Relaxed structures from a DFT study of interstitial Cl in amorphous In-Ga-Zn oxide (In:Ga:Zn = 1:1:2)

They can include metastable forms and reference structures, such as a clean host or a free molecule. Learned potentials proposed many of the starting structures, and made any amorphous part.

A periodic cell (ClGa18In18O90Zn36, charge -1), relaxed in r2SCAN:
163
Lattice="12.7859 0 0 0 12.7859 0 0 0 12.7859" pbc="T T T"
O 12.294 4.559 0.025
Ga 12.653 8.437 0.153
In 4.845 10.268 0.167
Zn 11.064 11.448 0.256
O 2.844 6.02 0.361
O 12.659 10.277 0.395
Cl 2.853 3.084 0.519
O 4.849 12.332 0.527
In 11.495 2.225 0.584
Zn 8.469 3.134 0.587
O 6.849 9.658 0.646
Zn 7.209 7.644 0.714
O 9.645 10.201 0.715
O 6.625 2.611 0.94
In 10.448 5.551 0.874
O 7.916 12.576 0.975
In 0.996 5.545 1.18
O 1.484 12.726 1.207
O 11.12 0.264 1.328
O 3.022 10.314 1.433
Ga 1.265 10.929 1.384
Zn 6.284 0.688 1.492
O 0.7 7.63 1.545
Ga 8.085 10.835 1.456
O 10.092 3.476 1.574
In 4.444 6.497 1.635
O 8.894 6.99 1.594
Zn 10.031 8.557 1.621
O 0.104 2.443 2.136
O 11.816 5.625 2.436
Zn 4.058 11.912 2.42
O 6.234 7.317 2.512
O 4.694 4.67 2.602
Zn 6.24 3.542 2.836
In 1.421 1.046 3.003
O 1.577 4.732 3.033
Ga 10.94 0.352 3.11
Zn 7.907 6.25 3.124
O 0.908 10.326 3.114
O 5.54 0.21 3.23
Zn 12.43 3.909 3.242
O 7.908 4.376 3.248
O 3.208 7.345 3.223
Zn 12.35 7.295 3.179
O 11.058 8.697 3.244
O 7.947 10.268 3.228
O 3.147 2.152 3.319
Ga 3.244 3.941 3.399
In 2.922 9.368 3.392
O 4.936 10.17 3.395
Zn 9.58 3.49 3.485
O 9.542 1.432 3.627
Ga 12.063 10.075 3.9
O 10.71 11.418 3.87
O 2.813 12.43 3.906
In 6.324 8.697 4.033
O 12.438 0.72 4.15
Zn 2.075 6.223 4.308
Ga 4.33 1.167 4.479
O 5.603 2.643 4.53
O 11.082 3.929 4.626
Ga 9.063 10.808 4.552
Zn 6.021 11.544 4.616
O 8.052 7.37 4.766
O 0.307 6.694 4.94
O 3.128 4.723 5.155
Ga 8.879 1.138 5.279
O 2.877 9.638 5.479
O 8.214 12.248 5.465
Zn 11.571 5.509 5.566
O 12.52 9.627 5.63
O 6.75 9.959 5.661
Zn 2.998 11.573 5.671
O 5.124 7.465 5.766
O 4.854 12.498 5.804
Ga 12.155 1.081 5.896
O 8.101 2.658 5.926
O 3.358 1.757 6.009
Ga 6.318 3.137 6.113
Zn 9.362 8.076 6.079
O 9.659 10.006 6.114
Zn 4.483 5.64 6.187
Zn 7.026 6.54 6.165
O 10.374 1.363 6.461
O 6.298 4.897 6.636
Ga 3.774 8.503 6.591
O 0.52 2.236 6.744
O 10.978 7.189 6.689
In 0.374 7.941 6.656
In 2.49 3.42 6.801
Zn 9.548 3.401 6.855
O 12.678 12.43 6.867
In 11.585 10.739 7.074
O 10.945 4.539 7.247
O 2.361 7.455 7.158
Ga 6.558 9.27 7.349
Zn 8.47 11.361 7.266
O 7.735 7.805 7.527
In 4.303 0.702 7.603
O 1.004 4.743 7.558
O 2.623 11.918 7.594
O 5.729 2.388 7.737
O 3.784 4.883 7.895
O 4.822 9.208 7.946
Zn 1.262 0.667 7.956
In 12.402 3.379 8.274
O 0.289 9.831 8.412
O 10.194 11.553 8.359
O 7.946 0.304 8.54
In 9.998 0.844 8.541
O 2.721 2.005 8.521
O 7.353 10.428 8.528
In 11.002 6.157 8.583
In 2.141 6 8.741
O 9.133 2.804 8.765
O 0.078 7.124 8.763
Ga 1.707 10.986 8.943
Zn 5.246 4.774 9.119
O 11.791 1.575 9.211
In 7.126 2.134 9.229
O 5.164 12.405 9.17
Zn 7.781 7.254 9.382
Zn 4.531 10.478 9.406
Ga 6.941 11.881 9.675
O 0.968 12.471 9.71
O 9.41 6.187 9.837
Ga 12.554 8.672 9.783
O 11.555 4.392 9.945
O 6.197 6.25 9.896
O 2.78 10.011 10.013
O 10.779 8.995 10.066
Ga 3.067 2.585 10.216
Zn 10.101 10.815 10.201
O 1.872 4.047 10.367
O 3.221 6.667 10.354
Ga 12.394 0.478 10.603
O 7.283 3.729 10.594
In 9.543 3.882 10.573
O 4.555 3.663 10.696
O 8.383 11.518 10.904
O 5.748 10.748 10.975
O 6.646 1.044 11.057
O 3.232 1.026 11.155
Zn 0.186 3.814 11.222
Zn 5.063 7.181 11.151
Zn 9.845 7.7 11.242
O 7.947 8.057 11.248
Zn 2.622 8.414 11.163
O 11.096 12.159 11.213
Zn 4.89 0.079 11.345
O 0.704 8.31 11.298
Zn 7.202 5.484 11.547
Zn 7.498 9.876 11.521
Zn 3.192 5.027 11.576
O 0.15 1.78 11.816
O 9.604 2.104 11.949
Zn 5.946 2.846 11.891
Zn 8.491 0.442 12.003
O 8.924 4.912 12.328
O 4.208 8.477 12.257
Zn 1.946 1.092 12.565
O 5.93 6.29 12.761
O 11.01 7.559 12.783

A periodic cell (ClGa18In18O90Zn36, charge -1), relaxed in HSE06:
163
Lattice="12.7859 0 0 0 12.7859 0 0 0 12.7859" pbc="T T T"
O 12.332 4.637 0.018
Ga 12.656 8.433 0.133
In 4.845 10.263 0.171
Zn 11.081 11.428 0.262
O 2.881 5.997 0.38
O 12.68 10.264 0.408
Cl 2.903 3.054 0.54
O 4.847 12.311 0.535
In 11.471 2.172 0.594
Zn 8.477 3.153 0.59
O 6.845 9.662 0.644
Zn 7.21 7.648 0.726
O 9.645 10.199 0.724
O 6.636 2.6 0.943
In 10.476 5.556 0.855
O 7.908 12.565 0.978
In 1.021 5.568 1.177
O 1.493 12.709 1.225
O 11.121 0.236 1.353
O 3.03 10.303 1.45
Ga 1.274 10.913 1.408
Zn 6.28 0.675 1.5
O 0.7 7.626 1.522
Ga 8.089 10.83 1.456
O 10.124 3.475 1.553
O 8.902 6.987 1.584
Zn 10.041 8.552 1.623
In 4.461 6.466 1.662
O 0.1 2.427 2.112
O 11.802 5.635 2.434
Zn 4.041 11.919 2.42
O 6.231 7.319 2.52
O 4.693 4.66 2.636
Zn 6.245 3.531 2.846
In 1.416 1.048 2.998
O 1.576 4.734 3.016
Ga 10.954 0.343 3.131
Zn 7.922 6.25 3.121
O 0.92 10.302 3.13
O 5.521 0.208 3.232
Zn 12.42 3.911 3.199
O 7.924 4.372 3.199
O 3.199 7.337 3.21
Zn 12.357 7.297 3.163
O 11.077 8.704 3.24
O 7.971 10.271 3.23
O 3.122 2.154 3.346
Ga 3.229 3.937 3.406
In 2.949 9.352 3.393
O 4.95 10.153 3.393
Zn 9.588 3.482 3.466
O 9.556 1.422 3.63
Ga 12.075 10.068 3.916
O 10.732 11.417 3.897
O 2.801 12.441 3.907
In 6.356 8.709 4.02
O 12.445 0.749 4.159
Zn 2.066 6.214 4.304
Ga 4.32 1.169 4.484
O 5.614 2.622 4.532
O 11.088 3.925 4.607
Ga 9.074 10.819 4.56
Zn 5.984 11.534 4.613
O 8.046 7.375 4.762
O 0.301 6.692 4.939
O 3.101 4.714 5.162
Ga 8.894 1.146 5.281
Zn 11.554 5.501 5.55
O 2.899 9.643 5.463
O 8.245 12.257 5.476
O 12.509 9.617 5.651
O 6.748 9.962 5.652
Zn 2.986 11.576 5.671
O 5.104 7.46 5.764
O 4.838 12.506 5.804
Ga 12.164 1.097 5.906
O 8.117 2.667 5.912
O 3.373 1.778 6.024
Ga 6.332 3.127 6.106
Zn 9.351 8.082 6.086
O 9.665 10.008 6.117
Zn 4.487 5.619 6.16
Zn 6.995 6.569 6.164
O 10.384 1.376 6.465
O 6.297 4.894 6.569
In 0.343 7.923 6.648
Ga 3.768 8.503 6.585
O 10.957 7.162 6.68
O 0.524 2.238 6.774
In 2.502 3.422 6.827
Zn 9.551 3.399 6.873
O 12.677 12.434 6.854
In 11.59 10.754 7.075
O 2.335 7.483 7.157
O 10.965 4.527 7.251
Ga 6.55 9.287 7.34
Zn 8.481 11.365 7.269
O 7.715 7.818 7.525
In 4.315 0.713 7.597
O 1.025 4.724 7.608
O 2.616 11.928 7.593
O 5.759 2.381 7.732
Zn 1.28 0.675 7.95
O 3.787 4.903 7.89
O 4.819 9.211 7.932
In 12.404 3.379 8.292
O 10.202 11.575 8.348
O 0.267 9.858 8.425
In 9.993 0.858 8.53
O 2.753 2.005 8.529
O 7.338 10.448 8.513
O 7.957 0.323 8.559
In 10.998 6.142 8.575
In 2.153 6.028 8.716
O 0.051 7.137 8.741
O 9.124 2.811 8.774
Ga 1.689 11.005 8.937
O 5.169 12.41 9.144
O 11.767 1.584 9.223
In 7.125 2.141 9.239
Zn 5.205 4.785 9.156
Zn 7.774 7.247 9.377
Zn 4.526 10.495 9.386
Ga 6.938 11.896 9.667
O 0.96 12.494 9.702
O 9.415 6.196 9.819
Ga 12.535 8.681 9.771
O 6.194 6.242 9.909
O 11.541 4.378 9.952
O 2.773 10.03 9.983
O 10.771 9.01 10.066
Ga 3.067 2.562 10.235
Zn 10.099 10.834 10.191
O 1.866 3.999 10.405
O 3.2 6.65 10.351
Ga 12.383 0.481 10.599
O 7.295 3.714 10.62
In 9.544 3.866 10.583
O 4.553 3.646 10.701
O 8.373 11.517 10.895
O 6.63 1.039 11.046
O 5.731 10.779 10.972
Zn 2.618 8.432 11.119
O 3.225 1.009 11.173
Zn 0.169 3.804 11.243
Zn 5.054 7.168 11.172
Zn 9.838 7.712 11.231
O 7.939 8.069 11.23
O 11.115 12.144 11.222
Zn 4.882 0.052 11.346
O 0.697 8.324 11.276
Zn 7.213 5.489 11.549
Zn 7.472 9.883 11.511
Zn 3.161 5.007 11.58
O 0.124 1.769 11.834
Zn 5.944 2.831 11.9
Zn 8.46 0.438 12.004
O 9.6 2.094 11.954
O 4.2 8.512 12.211
O 8.95 4.918 12.318
Zn 1.931 1.094 12.581
O 5.936 6.296 12.773
O 11.01 7.57 12.773
